Relaxed structures from a DFT study of Te on Cu's site at the intrinsic stacking fault on (111) in Cu (Fm-3m)

They can include metastable forms and reference structures, such as a clean host or a free molecule. Learned potentials proposed many of the starting structures, and made any amorphous part.

A guest at one site (Cu131Te), relaxed in r2SCAN:
132
Lattice="7.5852 -4.3793 0 0 8.7586 0 0 0 22.7193" pbc="T T T"
Cu 5.055 -2.917 2.046
Cu 7.584 -2.919 2.037
Cu 3.792 -0.729 2.043
Cu 6.318 -0.729 2.046
Cu 2.53 1.461 2.037
Cu 5.059 1.462 2.046
Cu 1.264 3.648 2.043
Cu 6.322 3.65 2.043
Cu 3.795 3.65 2.046
Cu 0.001 5.836 2.046
Cu 2.528 5.836 2.046
Cu 1.264 8.027 2.037
Cu 6.32 -3.647 4.094
Cu 5.05 -1.456 4.102
Cu 7.582 -1.46 4.094
Cu 1.264 0.73 4.083
Cu 3.794 0.733 4.094
Cu 6.321 0.73 4.104
Cu 2.531 2.919 4.094
Cu 5.064 2.923 4.102
Cu 1.264 5.101 4.102
Cu 3.793 5.109 4.104
Cu 0.002 7.296 4.094
Cu 2.527 7.296 4.094
Cu 6.303 -2.179 6.142
Cu 2.531 -0.002 6.138
Cu 1.264 2.193 6.138
Cu 3.81 2.2 6.142
Cu 7.582 4.378 6.138
Cu 1.264 6.549 6.142
Cu 5.053 0.007 6.162
Cu 7.581 -0.006 6.162
Cu 6.329 2.189 6.162
Cu 2.533 4.373 6.162
Cu 5.06 4.386 6.162
Cu 3.785 6.569 6.162
Cu 7.538 -2.893 8.147
Cu 2.575 1.487 8.147
Cu 1.264 7.975 8.147
Cu 3.8 -0.734 8.221
Cu 6.309 -0.722 8.225
Cu 7.584 1.445 8.225
Cu 5.07 1.466 8.225
Cu 6.313 3.645 8.221
Cu 1.264 3.658 8.221
Cu 3.805 3.657 8.225
Cu 2.529 5.825 8.225
Cu 5.044 5.846 8.225
Cu 5.051 -1.457 10.32
Cu 7.534 -1.385 10.319
Te 1.264 0.73 10.324
Cu 3.883 0.737 10.319
Cu 6.321 0.73 10.318
Cu 7.546 2.838 10.319
Cu 5.062 2.923 10.32
Cu 2.58 2.994 10.319
Cu 1.264 5.103 10.32
Cu 3.793 5.109 10.318
Cu 6.231 5.116 10.319
Cu 2.568 7.217 10.319
Cu 3.801 -0.735 12.425
Cu 6.31 -0.721 12.419
Cu 7.583 1.446 12.419
Cu 5.07 1.465 12.419
Cu 6.313 3.645 12.425
Cu 1.264 3.659 12.425
Cu 3.804 3.658 12.419
Cu 2.53 5.825 12.419
Cu 5.044 5.844 12.419
Cu 7.538 -2.892 12.493
Cu 2.576 1.487 12.493
Cu 1.264 7.974 12.493
Cu 2.541 -1.464 14.498
Cu 5.064 -1.464 14.491
Cu 1.264 0.73 14.504
Cu 3.803 0.721 14.498
Cu 6.321 0.73 14.489
Cu 0.003 2.933 14.498
Cu 2.526 2.933 14.498
Cu 5.049 2.915 14.491
Cu 7.573 2.915 14.498
Cu 1.264 5.118 14.491
Cu 3.793 5.109 14.489
Cu 6.311 5.1 14.498
Cu 3.795 -2.19 16.547
Cu 6.324 -2.191 16.546
Cu 5.059 -0.002 16.547
Cu 3.79 2.188 16.546
Cu 6.319 2.189 16.547
Cu 0.001 4.382 16.547
Cu 2.528 4.382 16.547
Cu 5.055 4.378 16.547
Cu 1.264 6.572 16.546
Cu 2.53 -0.001 16.553
Cu 1.264 2.191 16.553
Cu 7.584 4.378 16.553
Cu 5.058 -2.919 18.599
Cu 1.264 -0.73 18.605
Cu 3.794 -0.731 18.602
Cu 6.321 -0.731 18.599
Cu 0 1.46 18.605
Cu 2.529 1.46 18.605
Cu 5.056 1.46 18.599
Cu 3.792 3.648 18.599
Cu 6.32 3.649 18.602
Cu 1.264 3.651 18.602
Cu 0.001 5.84 18.599
Cu 2.528 5.84 18.599
Cu 6.32 -3.649 20.655
Cu 5.056 -1.459 20.656
Cu 7.584 -1.459 20.655
Cu 1.264 0.73 20.655
Cu 3.794 0.73 20.655
Cu 6.321 0.73 20.653
Cu 2.529 2.92 20.655
Cu 5.058 2.92 20.656
Cu 1.264 5.108 20.656
Cu 3.793 5.109 20.653
Cu 0 7.298 20.655
Cu 2.529 7.298 20.655
Cu 3.792 -2.19 22.71
Cu 6.319 -2.189 22.708
Cu -0.001 0 22.706
Cu 2.529 0 22.706
Cu 5.056 0.001 22.71
Cu 1.264 2.19 22.706
Cu 3.795 2.191 22.708
Cu 6.322 2.19 22.71
Cu -0.001 4.379 22.71
Cu 2.529 4.379 22.71
Cu 5.057 4.38 22.71
Cu 1.264 6.567 22.708

A guest at one site (Cu131Te), relaxed in r2SCAN:
132
Lattice="7.5852 -4.3793 0 0 8.7586 0 0 0 22.7193" pbc="T T T"
Cu 5.057 -2.92 2.039
Cu 7.584 -2.916 2.029
Cu 3.791 -0.733 2.029
Cu 6.313 -0.725 2.037
Cu 2.528 1.46 2.016
Cu 5.058 1.463 2.029
Cu 1.261 3.649 2.029
Cu 3.796 3.649 2.029
Cu 6.329 3.654 2.037
Cu 0 5.839 2.039
Cu 2.528 5.83 2.037
Cu 1.266 8.026 2.029
Cu 6.324 -3.642 4.098
Cu 5.049 -1.461 4.098
Cu 7.566 -1.449 4.077
Cu 1.262 0.728 4.071
Cu 3.795 0.728 4.071
Cu 6.318 0.737 4.098
Cu 2.528 2.923 4.071
Cu 5.075 2.93 4.077
Cu 1.259 5.103 4.098
Cu 3.797 5.103 4.098
Cu 0.008 7.298 4.098
Cu 2.528 7.277 4.077
Cu 2.528 -0.054 6.081
Cu 1.217 2.217 6.081
Cu 3.84 2.217 6.081
Cu 6.309 -2.184 6.163
Cu 5.066 -0.005 6.153
Cu 7.574 0.008 6.163
Cu 6.333 2.195 6.163
Cu 2.528 4.39 6.153
Cu 5.067 4.387 6.163
Cu 7.576 4.374 6.153
Cu 1.263 6.556 6.163
Cu 3.794 6.556 6.163
Cu 5.057 -2.92 8.251
Cu 7.495 -2.918 8.252
Cu 3.836 -0.809 8.252
Cu 6.319 -0.729 8.252
Te 2.528 1.46 8.257
Cu 5.147 1.462 8.252
Cu 1.218 3.726 8.252
Cu 3.839 3.726 8.252
Cu 6.323 3.651 8.252
Cu 0 5.839 8.251
Cu 2.528 5.837 8.252
Cu 1.221 7.95 8.252
Cu 5.065 -1.469 10.345
Cu 6.333 0.727 10.345
Cu 7.576 2.911 10.345
Cu 1.261 5.121 10.345
Cu 3.796 5.121 10.345
Cu 6.309 5.106 10.345
Cu 7.574 -1.453 10.356
Cu 1.215 0.702 10.422
Cu 3.842 0.702 10.422
Cu 5.068 2.926 10.356
Cu 2.528 2.976 10.422
Cu 2.528 7.286 10.356
Cu 5.057 -2.92 12.422
Cu 7.576 -2.911 12.432
Cu 3.79 -0.743 12.432
Cu 6.311 -0.724 12.426
Cu 2.528 1.46 12.436
Cu 5.066 1.468 12.432
Cu 1.252 3.653 12.432
Cu 3.805 3.653 12.432
Cu 6.331 3.655 12.426
Cu 0 5.839 12.422
Cu 2.528 5.828 12.426
Cu 1.267 8.016 12.432
Cu 6.32 -3.649 14.486
Cu 5.056 -1.461 14.486
Cu 7.583 -1.459 14.486
Cu 1.262 0.729 14.487
Cu 3.794 0.729 14.487
Cu 6.321 0.731 14.486
Cu 2.528 2.922 14.487
Cu 5.059 2.921 14.486
Cu 1.263 5.109 14.486
Cu 3.794 5.109 14.486
Cu 0.001 7.298 14.486
Cu 2.528 7.296 14.486
Cu 3.792 -2.19 16.537
Cu 6.321 -2.189 16.537
Cu 2.528 -0.001 16.539
Cu 5.058 -0.001 16.539
Cu 1.264 2.19 16.539
Cu 3.793 2.19 16.539
Cu 6.321 2.19 16.537
Cu -0.001 4.379 16.537
Cu 2.528 4.381 16.539
Cu 5.057 4.379 16.537
Cu 7.584 4.379 16.539
Cu 1.265 6.568 16.537
Cu 5.057 -2.92 18.591
Cu 1.264 -0.731 18.591
Cu 3.793 -0.731 18.591
Cu 6.32 -0.73 18.593
Cu -0.001 1.46 18.591
Cu 2.528 1.46 18.59
Cu 5.057 1.46 18.591
Cu 1.264 3.65 18.591
Cu 3.793 3.65 18.591
Cu 6.322 3.65 18.593
Cu 0 5.839 18.591
Cu 2.528 5.838 18.593
Cu 6.321 -3.648 20.646
Cu 5.056 -1.46 20.646
Cu 7.583 -1.459 20.644
Cu 1.264 0.73 20.641
Cu 3.793 0.73 20.641
Cu 6.321 0.731 20.646
Cu 2.528 2.92 20.641
Cu 5.059 2.921 20.644
Cu 1.263 5.108 20.646
Cu 3.794 5.108 20.646
Cu 0.001 7.298 20.646
Cu 2.528 7.297 20.644
Cu 6.319 -2.187 22.701
Cu 0.002 0.001 22.697
Cu 2.528 -0.002 22.691
Cu 5.054 0.001 22.697
Cu 7.582 0.001 22.701
Cu 1.262 2.191 22.691
Cu 3.794 2.191 22.691
Cu 6.323 2.192 22.701
Cu 2.528 4.377 22.697
Cu 5.06 4.38 22.701
Cu 1.265 6.566 22.701
Cu 3.791 6.566 22.701

A guest at one site (Cu131Te), relaxed in r2SCAN:
132
Lattice="7.5852 -4.3793 0 0 8.7586 0 0 0 22.7193" pbc="T T T"
Cu 5.038 -2.909 2.012
Cu 1.267 -0.731 2.006
Cu 3.79 -0.723 2.033
Cu 6.316 -0.736 2.033
Cu 0 1.463 2.006
Cu 2.547 1.471 2.012
Cu 5.065 1.459 2.033
Cu 1.269 3.643 2.033
Cu 6.318 3.648 2.006
Cu 3.796 3.657 2.033
Cu 0 5.817 2.012
Cu 2.521 5.838 2.033
Cu 6.273 -3.622 4.014
Cu 1.312 0.757 4.014
Cu 0 7.244 4.014
Cu 2.538 -1.465 4.088
Cu 5.046 -1.452 4.098
Cu 3.805 0.735 4.098
Cu 6.319 0.717 4.098
Cu 0 2.931 4.088
Cu 2.539 2.928 4.098
Cu 5.047 2.914 4.088
Cu 1.266 5.096 4.098
Cu 3.78 5.114 4.098
Cu 3.792 -2.189 6.188
Cu 6.275 -2.112 6.187
Te 0 0 6.186
Cu 2.618 0.001 6.187
Cu 5.057 0 6.188
Cu 6.277 2.111 6.187
Cu 3.794 2.19 6.188
Cu 1.31 2.267 6.187
Cu 0 4.378 6.188
Cu 2.528 4.379 6.188
Cu 4.967 4.38 6.187
Cu 1.309 6.491 6.187
Cu 5.046 -2.913 8.286
Cu 3.804 -0.734 8.277
Cu 6.319 -0.718 8.277
Cu 2.539 1.466 8.286
Cu 5.047 1.452 8.277
Cu 3.781 3.645 8.277
Cu 1.266 3.662 8.277
Cu 0 5.826 8.286
Cu 2.538 5.831 8.277
Cu 1.312 -0.757 8.357
Cu 0 1.515 8.357
Cu 6.273 3.622 8.357
Cu 5.063 -1.458 10.346
Cu 3.792 0.724 10.346
Cu 6.316 0.734 10.346
Cu 2.522 2.922 10.346
Cu 1.269 5.113 10.346
Cu 3.794 5.103 10.346
Cu 6.318 -3.648 10.367
Cu 2.546 -1.47 10.365
Cu 1.267 0.732 10.367
Cu 0 2.939 10.365
Cu 5.04 2.91 10.365
Cu 0 7.295 10.367
Cu 5.054 -2.918 12.416
Cu 1.266 -0.731 12.425
Cu 3.793 -0.728 12.42
Cu 6.319 -0.73 12.42
Cu 0 1.462 12.425
Cu 2.531 1.461 12.416
Cu 5.058 1.458 12.42
Cu 1.266 3.649 12.42
Cu 6.319 3.648 12.425
Cu 3.792 3.651 12.42
Cu 0 5.836 12.416
Cu 2.527 5.838 12.42
Cu 6.32 -3.649 14.478
Cu 2.53 -1.461 14.478
Cu 5.056 -1.46 14.475
Cu 1.265 0.731 14.478
Cu 3.792 0.731 14.475
Cu 6.322 0.73 14.475
Cu 0 2.921 14.478
Cu 2.529 2.919 14.475
Cu 5.055 2.919 14.478
Cu 1.263 5.109 14.475
Cu 3.793 5.11 14.475
Cu 0 7.297 14.478
Cu 3.793 -2.19 16.53
Cu 6.32 -2.189 16.528
Cu 0 0 16.527
Cu 2.529 0 16.528
Cu 5.057 0 16.527
Cu 1.265 2.19 16.528
Cu 3.793 2.19 16.53
Cu 6.321 2.189 16.528
Cu 0 4.379 16.53
Cu 2.528 4.379 16.527
Cu 5.056 4.379 16.528
Cu 1.265 6.568 16.528
Cu 5.055 -2.919 18.58
Cu 1.265 -0.73 18.577
Cu 3.793 -0.729 18.582
Cu 6.32 -0.73 18.582
Cu 0 1.46 18.577
Cu 2.53 1.461 18.58
Cu 5.058 1.459 18.582
Cu 1.265 3.649 18.582
Cu 6.32 3.649 18.577
Cu 3.793 3.65 18.582
Cu 0 5.837 18.58
Cu 2.527 5.839 18.582
Cu 6.319 -3.648 20.627
Cu 2.526 -1.459 20.632
Cu 5.054 -1.459 20.637
Cu 1.266 0.731 20.627
Cu 3.795 0.732 20.637
Cu 6.322 0.727 20.637
Cu 0 2.917 20.632
Cu 2.532 2.92 20.637
Cu 5.059 2.921 20.632
Cu 1.263 5.106 20.637
Cu 3.79 5.112 20.637
Cu 0 7.297 20.627
Cu 3.784 -2.185 22.692
Cu 6.318 -2.19 22.683
Cu 0 0 22.671
Cu 2.53 0.003 22.683
Cu 5.057 0 22.693
Cu 1.268 2.189 22.683
Cu 3.801 2.194 22.692
Cu 6.323 2.187 22.683
Cu 0 4.37 22.692
Cu 2.528 4.379 22.693
Cu 5.055 4.382 22.683
Cu 1.262 6.566 22.683

A guest at one site (Cu131Te), relaxed in r2SCAN:
132
Lattice="7.5852 -4.3793 0 0 8.7586 0 0 0 22.7193" pbc="T T T"
Cu 5.057 -2.92 2.059
Cu 7.495 -2.92 2.059
Cu 3.838 -0.808 2.059
Cu 6.321 -0.73 2.059
Te 2.528 1.46 2.059
Cu 5.147 1.46 2.059
Cu 6.321 3.649 2.059
Cu 1.219 3.727 2.059
Cu 3.838 3.727 2.059
Cu 0 5.839 2.059
Cu 2.528 5.839 2.059
Cu 1.219 7.951 2.059
Cu 5.067 -1.468 4.149
Cu 6.333 0.725 4.149
Cu 7.575 2.912 4.149
Cu 1.263 5.122 4.149
Cu 3.794 5.122 4.149
Cu 6.309 5.104 4.149
Cu 7.575 -1.454 4.159
Cu 1.217 0.702 4.231
Cu 3.84 0.702 4.231
Cu 5.067 2.925 4.159
Cu 2.528 2.975 4.231
Cu 2.528 7.287 4.159
Cu 3.797 -2.184 6.214
Cu 6.324 -2.197 6.214
Cu 2.528 -0.003 6.239
Cu 5.075 -0.011 6.234
Cu 1.262 2.191 6.239
Cu 3.795 2.191 6.239
Cu 6.318 2.182 6.214
Cu 0.008 4.38 6.214
Cu 2.528 4.401 6.234
Cu 5.049 4.38 6.214
Cu 7.567 4.369 6.234
Cu 1.259 6.575 6.214
Cu 5.057 -2.92 8.272
Cu 7.584 -2.922 8.281
Cu 3.796 -0.73 8.281
Cu 6.329 -0.734 8.272
Cu 2.528 1.46 8.293
Cu 5.058 1.457 8.281
Cu 6.313 3.645 8.272
Cu 1.266 3.652 8.281
Cu 3.791 3.652 8.281
Cu 0 5.839 8.272
Cu 2.528 5.848 8.272
Cu 1.261 8.029 8.281
Cu 2.528 -1.459 10.336
Cu 5.06 -1.46 10.332
Cu 1.262 0.729 10.339
Cu 3.795 0.729 10.339
Cu 6.323 0.728 10.332
Cu 0.001 2.919 10.336
Cu 2.528 2.922 10.339
Cu 5.056 2.919 10.336
Cu 7.582 2.919 10.332
Cu 1.265 5.112 10.332
Cu 3.792 5.112 10.332
Cu 6.319 5.107 10.332
Cu 5.057 -2.92 12.396
Cu 7.583 -2.919 12.398
Cu 3.793 -0.732 12.398
Cu 6.32 -0.729 12.399
Cu 2.528 1.46 12.399
Cu 5.059 1.46 12.398
Cu 1.263 3.651 12.398
Cu 3.794 3.651 12.398
Cu 6.322 3.65 12.399
Cu 0 5.839 12.396
Cu 2.528 5.838 12.399
Cu 1.264 8.027 12.398
Cu 6.321 -3.648 14.456
Cu 5.056 -1.46 14.456
Cu 7.583 -1.459 14.454
Cu 1.263 0.729 14.451
Cu 3.793 0.729 14.451
Cu 6.321 0.731 14.456
Cu 2.528 2.92 14.451
Cu 5.058 2.92 14.454
Cu 1.263 5.109 14.456
Cu 3.793 5.109 14.456
Cu 0.001 7.298 14.456
Cu 2.528 7.297 14.454
Cu 6.319 -2.187 16.509
Cu 0.002 0.001 16.505
Cu 2.528 -0.002 16.5
Cu 5.055 0.001 16.505
Cu 7.582 0.001 16.509
Cu 1.262 2.191 16.5
Cu 3.794 2.191 16.5
Cu 6.323 2.192 16.509
Cu 2.528 4.377 16.505
Cu 5.06 4.38 16.509
Cu 1.265 6.566 16.509
Cu 3.791 6.566 16.509
Cu 2.528 1.46 18.543
Cu 5.057 -2.92 18.565
Cu 7.584 -2.916 18.556
Cu 3.791 -0.733 18.556
Cu 6.313 -0.725 18.564
Cu 5.058 1.463 18.556
Cu 1.261 3.649 18.556
Cu 3.796 3.649 18.556
Cu 6.329 3.654 18.564
Cu 0 5.839 18.565
Cu 2.528 5.83 18.564
Cu 1.266 8.026 18.556
Cu 6.324 -3.642 20.624
Cu 5.049 -1.461 20.624
Cu 7.566 -1.449 20.603
Cu 1.262 0.728 20.597
Cu 3.795 0.728 20.597
Cu 6.318 0.737 20.624
Cu 2.528 2.923 20.597
Cu 5.076 2.93 20.603
Cu 1.259 5.103 20.624
Cu 3.797 5.103 20.624
Cu 0.008 7.298 20.624
Cu 2.528 7.277 20.603
Cu 2.528 -0.055 22.606
Cu 1.217 2.217 22.606
Cu 3.84 2.217 22.606
Cu 6.309 -2.185 22.689
Cu 5.067 -0.006 22.679
Cu 7.575 0.008 22.689
Cu 6.333 2.195 22.689
Cu 2.528 4.391 22.679
Cu 5.067 4.387 22.689
Cu 7.575 4.374 22.679
Cu 1.262 6.556 22.689
Cu 3.794 6.556 22.689

A guest at one site (Cu131Te), relaxed in r2SCAN:
132
Lattice="7.5852 -4.3793 0 0 8.7586 0 0 0 22.7193" pbc="T T T"
Cu 5.047 -2.914 2.095
Cu 3.805 -0.735 2.085
Cu 6.319 -0.717 2.085
Cu 2.538 1.465 2.095
Cu 5.046 1.452 2.085
Cu 3.781 3.644 2.085
Cu 1.266 3.662 2.085
Cu 0 5.828 2.095
Cu 2.539 5.831 2.085
Cu 1.312 -0.757 2.167
Cu 0 1.515 2.167
Cu 6.273 3.622 2.167
Cu 5.065 -1.459 4.15
Cu 3.79 0.723 4.15
Cu 6.316 0.736 4.15
Cu 2.521 2.921 4.15
Cu 1.269 5.115 4.15
Cu 3.795 5.102 4.15
Cu 6.318 -3.648 4.176
Cu 2.547 -1.471 4.17
Cu 1.267 0.731 4.176
Cu 0 2.941 4.17
Cu 5.038 2.909 4.17
Cu 0 7.296 4.176
Cu 3.8 -2.194 6.209
Cu 6.323 -2.187 6.218
Cu 0 0 6.23
Cu 2.53 -0.003 6.218
Cu 5.057 0 6.208
Cu 1.262 2.192 6.218
Cu 3.785 2.185 6.209
Cu 6.318 2.19 6.218
Cu 0 4.388 6.209
Cu 2.528 4.379 6.208
Cu 5.055 4.376 6.218
Cu 1.268 6.569 6.218
Cu 5.059 -2.921 8.268
Cu 1.266 -0.731 8.272
Cu 3.794 -0.732 8.264
Cu 6.322 -0.727 8.264
Cu 0 1.462 8.272
Cu 2.527 1.459 8.268
Cu 5.054 1.459 8.264
Cu 3.791 3.647 8.264
Cu 6.319 3.648 8.272
Cu 1.263 3.652 8.264
Cu 0 5.841 8.268
Cu 2.531 5.839 8.264
Cu 6.32 -3.649 10.325
Cu 2.53 -1.461 10.324
Cu 5.057 -1.459 10.322
Cu 1.265 0.73 10.325
Cu 3.793 0.729 10.322
Cu 6.32 0.73 10.322
Cu 0 2.922 10.324
Cu 2.528 2.92 10.322
Cu 5.055 2.918 10.324
Cu 1.265 5.109 10.322
Cu 3.792 5.108 10.322
Cu 0 7.298 10.325
Cu 5.055 -2.918 12.386
Cu 1.265 -0.73 12.384
Cu 3.793 -0.729 12.388
Cu 6.32 -0.73 12.388
Cu 0 1.461 12.384
Cu 2.53 1.461 12.386
Cu 5.057 1.459 12.388
Cu 1.265 3.649 12.388
Cu 6.32 3.649 12.384
Cu 3.792 3.65 12.388
Cu 0 5.837 12.386
Cu 2.528 5.838 12.388
Cu 6.319 -3.648 14.437
Cu 2.527 -1.459 14.442
Cu 5.054 -1.459 14.446
Cu 1.266 0.731 14.437
Cu 3.794 0.732 14.446
Cu 6.322 0.727 14.446
Cu 0 2.917 14.442
Cu 2.531 2.92 14.446
Cu 5.059 2.921 14.442
Cu 1.263 5.106 14.446
Cu 3.791 5.111 14.446
Cu 0 7.297 14.437
Cu 3.785 -2.185 16.5
Cu 6.318 -2.19 16.492
Cu 0 0 16.48
Cu 2.53 0.003 16.492
Cu 5.057 0 16.501
Cu 1.268 2.189 16.492
Cu 3.8 2.194 16.5
Cu 6.323 2.187 16.492
Cu 0 4.37 16.5
Cu 2.528 4.379 16.501
Cu 5.055 4.382 16.492
Cu 1.262 6.566 16.492
Cu 5.038 -2.909 18.539
Cu 1.267 -0.731 18.534
Cu 0 1.463 18.534
Cu 2.547 1.471 18.539
Cu 6.318 3.648 18.534
Cu 0 5.817 18.539
Cu 3.79 -0.723 18.56
Cu 6.316 -0.736 18.56
Cu 5.065 1.459 18.56
Cu 1.269 3.643 18.56
Cu 3.795 3.657 18.56
Cu 2.521 5.838 18.56
Cu 6.273 -3.622 20.542
Cu 1.312 0.757 20.542
Cu 0 7.244 20.542
Cu 2.538 -1.465 20.614
Cu 5.046 -1.452 20.625
Cu 3.805 0.735 20.625
Cu 6.319 0.717 20.625
Cu 0 2.931 20.614
Cu 2.539 2.927 20.625
Cu 5.047 2.914 20.614
Cu 1.266 5.096 20.625
Cu 3.781 5.114 20.625
Cu 3.793 -2.19 22.714
Cu 6.276 -2.112 22.714
Te 0 0 22.714
Cu 2.618 0 22.714
Cu 5.057 0 22.714
Cu 6.276 2.112 22.714
Cu 3.793 2.19 22.714
Cu 1.309 2.268 22.714
Cu 0 4.379 22.714
Cu 2.528 4.379 22.714
Cu 4.967 4.379 22.714
Cu 1.309 6.491 22.714
